Relaxed structures from a DFT study of interstitial H near the interface of amorphous HfO2 on amorphous Al2O3

They can include metastable forms and reference structures, such as a clean host or a free molecule. Learned potentials proposed many of the starting structures, and made any amorphous part.

A periodic cell (Al52HHf40O158, net moment 1 μB), relaxed in r2SCAN:
251
Lattice="11 0 0 0 11 0 0 0 23.3476" pbc="T T T"
O 0.758 4.59 0.111
Hf 10.994 6.654 0.193
Hf 4.725 2.321 0.433
O 9.705 3.13 0.492
O 3.699 5.507 0.514
Hf 1.358 9.524 0.513
O 7.126 7.273 0.624
O 2.518 0.241 0.698
Hf 8.223 1.912 0.947
O 1.702 7.539 1.143
O 10.096 8.373 1.111
Hf 8.001 9.004 1.114
Hf 4.406 10.02 1.054
O 4.39 7.88 1.314
O 8.562 0.039 1.513
O 7.567 4.944 1.552
O 0.989 1.986 1.695
O 6.291 9.873 1.828
O 5.113 3.834 1.897
Hf 5.253 5.905 1.908
O 10.26 5.798 1.98
O 4.497 1.308 2.077
Hf 0.114 3.846 2.12
O 1.059 9.721 2.532
O 7.157 1.872 2.706
Hf 2.452 0.829 2.862
O 3.631 10.129 2.945
O 1.676 4.424 3.038
Hf 2.815 8.196 3.022
Hf 10.654 8.212 3.139
O 8.41 9.039 3.169
Hf 8.395 5.278 3.307
O 3.837 6.408 3.295
Hf 7.343 10.924 3.405
O 9.559 3.525 3.474
O 6.595 6.489 3.461
Hf 5.307 2.743 3.66
O 1.198 7.118 3.715
O 3.498 1.967 4.191
O 9.376 6.948 4.198
O 7.098 4.016 4.349
O 8.957 0.556 4.49
O 1.271 0.914 4.477
O 4.503 4.365 4.537
Hf 2.541 5.325 4.578
Hf 7.42 7.954 4.742
O 6.349 9.785 4.769
O 10.746 9.129 4.944
Hf 8.4 2.524 5.02
O 3.114 8.528 4.994
O 6.433 1.592 5.135
Hf 10.77 0.087 5.473
O 1.897 3.618 5.576
Hf 5.661 5.598 5.693
O 7.682 6.111 5.812
O 5.683 7.621 5.823
Hf 4.557 9.325 5.987
O 4.13 0.312 6.07
Hf 2.6 1.716 6.124
O 10.004 5.112 6.124
O 1.263 6.115 6.078
Hf 10.46 7.225 6.113
O 10.258 2.09 6.153
O 8.556 8.627 6.223
O 3.756 5.906 6.476
O 1.388 0.053 6.843
O 8.073 3.188 6.882
O 4.325 2.862 6.989
Hf 0.607 4.188 7.005
Hf 5.625 1.264 7.163
O 0.854 8.249 7.334
O 9.872 10.641 7.393
O 7.697 0.838 7.494
Hf 8.381 5.121 7.494
O 6.235 5.026 7.558
Hf 7.878 9.853 7.579
Hf 2.5 7.002 7.659
O 5.835 10.145 7.676
O 1.564 2.478 7.832
O 3.656 8.734 7.83
O 9.543 6.94 7.878
Hf 9.397 1.818 8.056
O 10.034 3.822 8.41
O 1.456 5.376 8.417
Hf 0.613 9.975 8.374
O 3.819 0.816 8.647
Hf 4.846 4.043 8.647
O 5.968 2.36 8.921
O 4.085 5.916 9.311
O 10.969 0.846 9.361
O 8.364 9.262 9.369
Hf 4.25 9.954 9.406
Hf 2.18 1.684 9.607
O 8.347 5.485 9.551
O 3.14 3.54 9.692
O 2.098 10.36 9.757
O 2.2 7.342 9.935
Hf 9.411 7.344 9.875
O 10.961 8.701 9.926
O 8.825 2.187 9.978
O 5.768 8.462 10.001
Hf 2.142 5.258 10.298
O 5.832 10.951 10.409
Hf 9.553 4.053 10.508
O 0.751 3.794 10.552
O 5.59 3.989 10.788
Hf 5.595 1.896 10.875
Hf 4.513 7.153 10.865
O 10.517 6.056 11.007
Hf 7.216 9.605 11.061
O 3.703 1.515 11.231
O 3.623 8.976 11.235
Hf 10.164 0.845 11.279
Hf 1.506 8.898 11.347
O 8.349 7.872 11.498
O 1.264 1.451 11.58
O 8.223 0.271 11.764
O 8.222 4.429 12.045
O 3.188 5.96 12.011
O 6.114 6.496 12.025
O 10.134 2.692 12.106
Al 6.49 4.754 12.052
O 10.963 10.124 12.093
Al 0.843 3.172 12.218
Al 2.732 1.208 12.71
O 6.462 2.076 12.7
Al 10.726 6.272 12.77
O 1.097 7.451 12.835
Al 7.459 7.323 12.974
O 6.802 9.086 12.999
O 0.612 4.765 13.098
O 2.115 10.458 13.207
Al 8.108 1.323 13.324
O 2.219 2.901 13.355
O 4.247 0.633 13.621
O 9.043 6.327 13.563
Al 2.72 6.612 13.627
O 9.807 0.722 13.679
O 6.555 4.581 13.848
Al 0.325 10.665 13.854
Al 8.345 4.525 13.961
O 3.529 8.192 14.009
Al 5.617 1.534 14.19
O 8.613 2.796 14.299
Al 3.568 10.018 14.251
O 7.012 0.462 14.53
O 4.349 5.853 14.504
Al 1.507 4.071 14.663
O 6.734 7.28 14.74
Al 6.82 9.697 14.665
O 0.85 1.182 14.895
Al 10.203 2.093 14.911
Al 4.883 7.518 15.03
Al 5.37 4.593 15.132
O 1.923 5.821 15.059
O 10.806 9.6 15.165
O 10.825 3.777 15.339
O 5.17 9.497 15.307
O 5.224 2.781 15.398
O 8.208 9.145 15.615
O 8.406 5.167 15.794
O 3.086 10.826 15.766
Al 8.199 7.256 15.874
Al 2.189 1.342 16.032
O 2.398 3.197 15.984
O 9.978 7.038 16.177
O 9.624 1.175 16.313
Al 9.314 10.377 16.325
Al 10.228 5.141 16.417
Al 0.059 8.414 16.445
O 4.332 7.336 16.701
Al 2.248 6.216 16.793
O 5.851 4.837 16.89
Al 4.378 10.303 16.983
O 1.637 7.895 17.089
Al 5.514 2.397 17.174
Al 7.641 4.628 17.347
O 0.705 5.469 17.339
O 5.313 0.726 17.36
O 7.265 2.811 17.42
O 7.37 7.111 17.484
Al 8.527 1.604 17.588
O 10.364 9.659 17.58
O 8.034 10.925 17.645
O 2.48 1.547 17.744
Al 2.529 3.38 17.781
Al 5.639 7.611 17.823
O 9.575 4.311 17.922
O 3.185 5.173 17.898
O 5.553 9.33 18.034
O 2.985 10.071 18.167
O 4.391 3.156 18.417
Al 4.899 4.968 18.453
Al 2.176 8.632 18.607
Al 6.902 10.203 18.742
O 1.161 3.533 18.958
Al 0.133 5.035 19.015
O 7.632 5.064 19.103
Al 2.715 0.504 19.236
O 9.227 1.95 19.152
O 5.366 6.558 19.182
Al 10.754 10.353 19.154
Al 7.997 6.912 19.284
O 9.733 6.818 19.423
O 0.88 0.617 19.543
O 7.651 8.787 19.527
Al 8.833 3.755 19.582
O 0.736 8.96 19.579
O 1.118 6.254 19.914
O 3.108 7.902 19.879
O 6.81 0.351 20.194
Al 1.003 2.287 20.203
O 2.751 1.986 20.305
O 5.362 4.41 20.264
Al 10.994 7.56 20.337
Al 3.978 3.206 20.4
O 9.55 10.601 20.393
O 10.259 4.226 20.538
O 3.816 10.65 20.496
Al 8.414 1.133 20.559
Al 2.689 6.327 20.741
O 7.892 2.911 20.862
Al 5.723 6.054 21.002
O 2.978 4.553 21.119
O 7.279 6.937 21.052
Al 3.982 8.89 21.108
Al 7.234 8.687 21.241
Al 5.298 0.281 21.286
O 5.091 2.222 21.4
O 5.656 9.359 21.522
Al 6.438 3.423 21.611
O 4.32 6.955 21.704
O 0.454 2.408 21.927
O 10.807 8.287 21.995
Al 9.927 10.051 22.044
O 8.949 1 22.337
H 9.834 1.424 22.333
Al 10.392 3.944 22.344
O 1.873 6.465 22.343
O 6.404 5.017 22.406
O 8.325 9.369 22.457
O 9.432 5.581 22.691
O 3.095 8.989 22.706
Al 2.498 4.601 22.884
O 0.27 10.924 22.863
O 5.096 0.389 23.054
O 2.84 2.831 23.224
Al 1.388 1.556 23.321
O 6.707 2.576 23.255
Al 7.755 5.744 23.314
Al 3.271 7.203 23.338

A periodic cell (Al52HHf40O158, charge +1), relaxed in HSE06:
251
Lattice="11 0 0 0 11 0 0 0 23.3476" pbc="T T T"
Al 3.295 7.139 0.076
O 0.762 4.51 0.161
Hf 0.042 6.542 0.262
Hf 1.165 9.499 0.356
O 2.398 0.167 0.453
Hf 4.691 2.263 0.458
O 9.667 3.058 0.521
O 3.763 5.433 0.538
O 7.159 7.262 0.578
Hf 8.147 1.839 0.802
Hf 4.518 9.98 1.03
Hf 8.068 8.938 1.085
O 1.74 7.603 1.17
O 10.055 8.225 1.152
O 4.424 7.796 1.373
O 8.578 10.983 1.449
O 7.438 4.969 1.589
O 1.002 1.946 1.694
O 6.316 9.801 1.822
Hf 5.329 5.78 1.896
O 4.374 1.078 1.988
O 5.033 3.709 1.967
O 10.158 5.62 1.998
Hf 0.066 3.775 2.174
O 0.82 9.91 2.323
O 7.015 1.737 2.584
O 3.357 9.907 2.638
Hf 2.329 0.722 2.769
O 1.611 4.429 3.089
Hf 2.876 7.964 3.101
Hf 10.624 8.395 3.164
O 8.442 9.041 3.165
Hf 8.417 5.261 3.333
O 3.874 6.24 3.34
Hf 7.389 10.893 3.386
O 9.535 3.487 3.543
O 6.587 6.455 3.493
Hf 5.298 2.615 3.694
O 1.13 7.239 3.705
O 3.482 1.817 4.131
O 9.406 6.965 4.172
O 7.086 3.949 4.332
O 8.973 0.576 4.473
O 1.265 0.852 4.457
O 4.526 4.214 4.629
Hf 2.618 5.113 4.652
Hf 7.458 7.923 4.739
O 6.358 9.74 4.723
O 3.231 8.511 4.96
O 10.745 9.177 4.996
O 6.471 1.537 5.142
Hf 8.394 2.513 5.072
Hf 10.763 0.122 5.503
O 1.895 3.487 5.592
Hf 5.717 5.547 5.664
O 7.746 6.028 5.741
O 5.763 7.575 5.872
O 1.331 6.045 6.047
Hf 4.646 9.273 6.034
O 4.184 0.254 6.08
Hf 2.633 1.614 6.117
O 10.06 5.09 6.143
Hf 10.528 7.177 6.086
O 10.275 2.082 6.198
O 8.564 8.6 6.226
O 3.812 5.849 6.479
O 1.407 0.02 6.836
O 8.099 3.176 6.922
O 4.345 2.802 7.001
Hf 0.632 4.122 7.037
Hf 5.646 1.228 7.208
O 0.91 8.204 7.315
O 9.894 10.624 7.413
O 7.723 0.819 7.52
O 6.278 5.007 7.535
Hf 8.428 5.114 7.494
Hf 7.923 9.831 7.589
Hf 2.544 6.956 7.663
O 5.883 10.107 7.681
O 1.599 2.418 7.845
O 3.702 8.688 7.842
O 9.585 6.931 7.858
Hf 9.415 1.802 8.103
O 10.06 3.809 8.428
O 1.511 5.326 8.404
Hf 0.633 9.936 8.369
Hf 4.871 4.031 8.627
O 3.869 0.779 8.657
O 5.99 2.358 8.933
O 4.121 5.892 9.316
O 10.979 0.809 9.375
O 8.381 9.241 9.38
Hf 4.28 9.922 9.426
O 8.375 5.489 9.541
Hf 2.217 1.645 9.615
O 3.181 3.505 9.696
O 2.118 10.341 9.74
O 2.218 7.306 9.912
Hf 9.411 7.339 9.87
O 10.984 8.686 9.918
O 8.868 2.192 10.01
O 5.786 8.463 10.021
Hf 2.195 5.237 10.295
O 5.849 10.949 10.418
Hf 9.578 4.073 10.534
O 0.767 3.83 10.569
O 5.614 3.986 10.794
Hf 5.592 1.897 10.881
Hf 4.541 7.137 10.871
O 10.492 6.068 11.027
Hf 7.24 9.612 11.076
O 3.714 1.475 11.248
O 3.624 8.949 11.225
Hf 10.182 0.862 11.301
Hf 1.513 8.893 11.339
O 8.361 7.879 11.504
O 1.276 1.47 11.575
O 8.236 0.283 11.77
O 3.201 5.979 12.014
O 6.134 6.496 12.029
O 10.161 2.714 12.128
O 8.238 4.445 12.059
Al 6.508 4.753 12.06
O 10.983 10.131 12.099
Al 0.862 3.196 12.223
Al 2.724 1.232 12.723
O 6.457 2.082 12.704
Al 10.727 6.295 12.776
O 1.101 7.469 12.825
Al 7.469 7.333 12.979
O 6.813 9.096 13.004
O 0.625 4.799 13.104
O 2.123 10.477 13.219
Al 8.106 1.332 13.331
O 2.241 2.945 13.334
O 9.05 6.351 13.58
Al 2.722 6.652 13.62
O 4.21 0.688 13.693
O 9.805 0.731 13.683
O 6.565 4.604 13.856
Al 0.33 10.678 13.856
Al 8.354 4.549 13.97
O 3.531 8.227 14.009
Al 5.619 1.561 14.201
O 8.619 2.815 14.295
Al 3.555 10.044 14.279
O 7.005 0.478 14.529
O 4.353 5.892 14.498
Al 1.508 4.143 14.644
O 6.734 7.319 14.75
Al 6.822 9.711 14.668
O 0.866 1.234 14.823
Al 10.214 2.131 14.889
Al 4.879 7.551 15.023
Al 5.364 4.627 15.122
O 1.923 5.898 15.063
O 10.828 9.657 15.218
O 10.833 3.823 15.342
O 5.165 9.529 15.315
O 5.221 2.821 15.39
O 8.226 9.178 15.607
O 8.419 5.208 15.8
O 3.043 10.816 15.812
Al 2.212 1.409 15.928
O 2.434 3.266 15.918
Al 8.209 7.299 15.869
O 9.98 7.088 16.209
O 9.659 1.22 16.307
Al 9.334 10.422 16.317
Al 10.248 5.194 16.427
Al 0.053 8.466 16.506
O 4.296 7.382 16.693
Al 2.28 6.316 16.793
O 5.832 4.886 16.882
Al 4.364 10.328 16.995
Al 5.5 2.434 17.153
O 1.631 7.978 17.184
O 5.269 0.768 17.337
Al 7.618 4.678 17.324
O 0.736 5.536 17.337
O 7.247 2.866 17.361
Al 8.512 1.664 17.534
O 7.36 7.159 17.478
O 2.378 1.641 17.636
O 10.329 9.696 17.629
O 8.014 10.988 17.576
Al 2.494 3.478 17.711
Al 5.62 7.628 17.811
O 9.612 4.401 17.944
O 3.188 5.219 17.866
O 5.538 9.353 18.04
O 3.006 10.142 18.303
O 4.353 3.179 18.395
Al 4.877 4.989 18.441
Al 2.128 8.703 18.726
Al 6.917 10.238 18.679
O 1.194 3.606 18.946
Al 0.146 5.098 19.014
Al 2.498 0.647 19.054
O 9.132 2.054 19.109
O 7.63 5.129 19.066
O 5.308 6.582 19.168
Al 8.048 6.963 19.242
Al 10.643 10.39 19.222
O 0.752 0.717 19.483
O 9.772 6.84 19.506
O 7.731 8.863 19.47
Al 8.832 3.835 19.568
O 0.674 9.035 19.694
O 1.139 6.276 19.962
O 3.063 7.942 19.982
O 6.721 0.426 20.062
Al 0.924 2.395 20.2
O 5.341 4.419 20.249
O 2.704 1.955 20.251
Al 3.957 3.185 20.349
O 9.432 10.796 20.401
Al 8.274 1.295 20.51
O 10.304 4.159 20.542
Al 0.028 7.571 20.464
O 7.831 3.042 20.833
Al 2.698 6.293 20.789
O 3.687 10.659 20.782
Al 5.761 6.07 20.95
O 7.28 6.991 20.951
O 2.982 4.511 21.119
Al 4.038 8.749 21.229
Al 7.296 8.717 21.168
Al 5.394 0.302 21.286
O 5.062 2.202 21.375
O 5.689 9.388 21.392
H 3.118 0.044 21.459
Al 6.374 3.477 21.617
O 4.359 6.945 21.723
O 0.486 2.412 21.932
Al 9.513 10.652 22.149
O 0.078 8.072 22.175
O 8.442 1.029 22.295
Al 10.374 3.867 22.376
O 6.433 5.091 22.362
O 1.961 6.341 22.435
O 8.373 9.323 22.428
O 9.448 5.518 22.716
O 3.168 8.941 22.822
Al 2.514 4.556 22.901
O 0.05 10.944 22.89
O 5.202 0.354 23.041
O 2.84 2.795 23.227
Al 1.331 1.574 23.308
O 6.593 2.721 23.275
Al 7.778 5.712 23.336

A periodic cell (Al52HHf40O158, charge +1), relaxed in HSE06:
251
Lattice="11 0 0 0 11 0 0 0 23.3476" pbc="T T T"
Al 1.593 2 0
Al 3.26 7.328 0.006
O 0.775 4.619 0.113
Hf 10.934 6.65 0.179
O 2.396 0.49 0.415
Hf 4.815 2.329 0.442
O 9.764 3.106 0.595
O 3.694 5.652 0.573
O 6.99 7.255 0.633
Hf 1.306 9.816 0.58
Hf 8.243 1.886 0.877
Hf 4.544 10.074 0.97
O 1.61 7.81 1.118
O 9.894 8.217 1.094
Hf 7.961 8.987 1.101
O 4.378 7.935 1.355
O 8.486 0.004 1.48
O 7.48 5.008 1.585
O 1.137 2.182 1.731
Hf 5.351 5.93 1.849
O 5.096 3.807 1.923
O 6.246 9.838 1.933
O 4.445 1.133 1.984
O 10.205 5.758 1.97
Hf 0.091 3.941 2.193
O 3.059 9.997 2.327
O 0.544 10.124 2.386
O 7.093 1.848 2.613
Hf 2.403 0.938 2.799
Hf 2.889 8.034 3.045
O 1.643 4.57 3.109
Hf 10.6 8.43 3.106
O 8.422 9.087 3.173
Hf 8.404 5.329 3.328
O 3.913 6.338 3.335
Hf 7.399 10.969 3.43
O 9.573 3.583 3.539
O 6.611 6.529 3.483
Hf 5.386 2.745 3.686
O 1.167 7.348 3.695
O 3.572 1.927 4.142
O 9.412 7.006 4.168
O 7.12 4.013 4.342
O 9.026 0.634 4.455
O 1.347 0.944 4.486
O 4.57 4.308 4.637
Hf 2.664 5.197 4.67
Hf 7.482 7.979 4.757
O 3.344 8.801 4.771
O 6.449 9.822 4.835
O 10.741 9.193 4.972
O 6.525 1.587 5.11
Hf 8.458 2.568 5.063
Hf 10.824 0.134 5.471
O 1.959 3.549 5.601
Hf 5.734 5.617 5.706
O 7.754 6.084 5.765
O 5.776 7.639 5.87
O 1.333 6.086 6.047
O 4.234 0.328 6.086
O 10.064 5.105 6.121
Hf 10.53 7.217 6.074
Hf 4.679 9.343 6.054
Hf 2.676 1.672 6.152
O 10.316 2.119 6.179
O 8.612 8.596 6.255
O 3.815 5.985 6.449
O 1.442 0.04 6.828
O 8.115 3.197 6.915
O 4.399 2.855 7.026
Hf 0.642 4.148 7.014
Hf 5.696 1.274 7.21
O 0.925 8.239 7.302
O 9.925 10.652 7.382
O 7.761 0.842 7.498
Hf 8.45 5.133 7.497
O 6.288 5.043 7.558
Hf 7.946 9.855 7.58
Hf 2.531 6.985 7.698
O 5.902 10.155 7.713
O 1.616 2.443 7.839
O 3.694 8.729 7.817
O 9.628 6.921 7.864
Hf 9.457 1.811 8.086
O 10.083 3.821 8.421
O 1.517 5.332 8.402
Hf 0.655 9.964 8.368
O 3.874 0.807 8.67
Hf 4.925 4.036 8.688
O 6.032 2.344 8.963
O 4.136 5.896 9.323
O 0.005 0.818 9.368
O 8.397 9.242 9.366
Hf 4.282 9.939 9.428
O 8.395 5.486 9.541
Hf 2.218 1.67 9.632
O 3.202 3.517 9.688
O 2.133 10.349 9.747
O 2.236 7.308 9.911
Hf 9.446 7.332 9.868
O 0.007 8.686 9.906
O 8.896 2.179 9.991
O 5.786 8.455 10.01
Hf 2.199 5.226 10.295
Hf 9.593 4.054 10.529
O 5.84 10.929 10.451
O 0.807 3.775 10.561
O 5.614 3.967 10.807
Hf 5.592 1.87 10.904
Hf 4.543 7.141 10.882
O 10.531 6.037 11.013
Hf 7.248 9.586 11.068
O 3.631 8.952 11.231
Hf 10.188 0.849 11.302
O 3.703 1.495 11.258
Hf 1.52 8.885 11.354
O 8.382 7.857 11.494
O 1.279 1.435 11.594
O 8.24 0.263 11.756
O 8.235 4.406 12.041
O 3.208 5.948 12.004
O 6.145 6.478 12.02
O 10.17 2.704 12.117
Al 6.51 4.738 12.063
O 10.984 10.107 12.089
Al 0.875 3.163 12.232
Al 2.732 1.185 12.739
O 6.457 2.039 12.717
Al 10.744 6.251 12.774
O 1.108 7.433 12.824
Al 7.49 7.3 12.97
O 6.833 9.059 12.994
O 0.654 4.761 13.1
O 2.119 10.433 13.223
Al 8.103 1.286 13.33
O 2.227 2.875 13.379
O 4.243 0.606 13.644
O 9.059 6.292 13.56
Al 2.724 6.582 13.626
O 9.821 0.711 13.656
O 6.565 4.555 13.849
Al 0.329 10.641 13.859
Al 8.355 4.495 13.957
O 3.531 8.165 14.002
Al 5.62 1.493 14.208
O 8.61 2.763 14.289
Al 3.569 9.99 14.27
O 7.015 0.417 14.528
O 4.356 5.824 14.488
Al 1.506 4.054 14.679
O 6.735 7.268 14.728
Al 6.814 9.651 14.666
O 0.843 1.153 14.904
Al 10.2 2.071 14.903
Al 4.877 7.488 15.022
Al 5.366 4.559 15.121
O 1.932 5.804 15.066
O 10.788 9.577 15.162
O 10.81 3.762 15.317
O 5.161 9.466 15.306
O 5.221 2.75 15.399
O 8.203 9.115 15.621
O 8.397 5.136 15.797
O 3.072 10.799 15.783
Al 8.179 7.236 15.881
Al 2.174 1.32 16.044
O 2.382 3.167 15.996
O 9.956 7.016 16.178
O 9.605 1.149 16.299
Al 9.306 10.355 16.315
Al 10.206 5.112 16.412
Al 0.032 8.394 16.444
O 4.299 7.302 16.686
Al 2.233 6.199 16.8
O 5.832 4.791 16.88
Al 4.34 10.296 17.008
O 1.597 7.871 17.12
Al 5.495 2.377 17.18
Al 7.618 4.563 17.322
O 0.687 5.429 17.324
O 5.294 0.706 17.374
O 7.252 2.764 17.415
O 7.312 7.09 17.465
Al 8.519 1.566 17.587
O 10.369 9.663 17.576
O 8.023 10.889 17.629
O 2.454 1.53 17.758
Al 2.516 3.361 17.788
Al 5.593 7.595 17.812
O 9.566 4.23 17.91
O 3.164 5.148 17.897
O 5.505 9.311 18.041
O 2.936 10.072 18.198
O 4.375 3.141 18.427
Al 4.878 4.947 18.439
Al 2.101 8.649 18.625
Al 6.878 10.181 18.715
O 1.142 3.498 18.957
Al 0.097 4.963 18.98
O 7.595 5.013 19.059
O 9.223 1.882 19.158
O 5.306 6.548 19.175
Al 7.939 6.845 19.233
Al 10.705 10.36 19.164
Al 2.68 0.52 19.257
O 9.684 6.681 19.267
O 7.604 8.736 19.499
O 0.849 0.601 19.595
Al 8.804 3.701 19.561
O 0.634 8.916 19.603
O 1.093 6.183 19.898
O 3.019 7.951 19.924
O 6.783 0.328 20.16
Al 0.966 2.288 20.229
Al 10.909 7.425 20.189
O 2.72 2.012 20.323
O 5.331 4.416 20.267
Al 3.934 3.239 20.432
O 9.469 10.518 20.394
O 3.794 10.689 20.508
Al 8.389 1.104 20.573
O 10.232 4.132 20.554
Al 2.642 6.373 20.749
O 7.795 2.881 20.778
Al 5.649 6.062 20.999
O 7.235 6.888 21.016
O 2.972 4.628 21.138
Al 3.926 8.943 21.121
Al 5.304 0.302 21.242
Al 7.131 8.632 21.188
O 5.048 2.25 21.444
O 5.603 9.363 21.51
Al 6.404 3.456 21.575
O 4.281 7.018 21.709
O 10.531 7.93 21.833
Al 9.831 9.578 21.857
O 0.537 2.439 21.985
O 8.856 1.132 22.324
Al 10.373 3.891 22.383
O 6.326 5.037 22.421
O 1.868 6.549 22.385
O 8.198 9.28 22.429
H 9.741 0.743 22.501
O 9.379 5.495 22.733
O 3.147 9.111 22.791
O 10.923 10.522 22.781
Al 2.532 4.773 22.904
O 5.269 0.405 23.022
O 6.74 2.665 23.239
O 3.008 3.068 23.257
Al 7.705 5.741 23.31
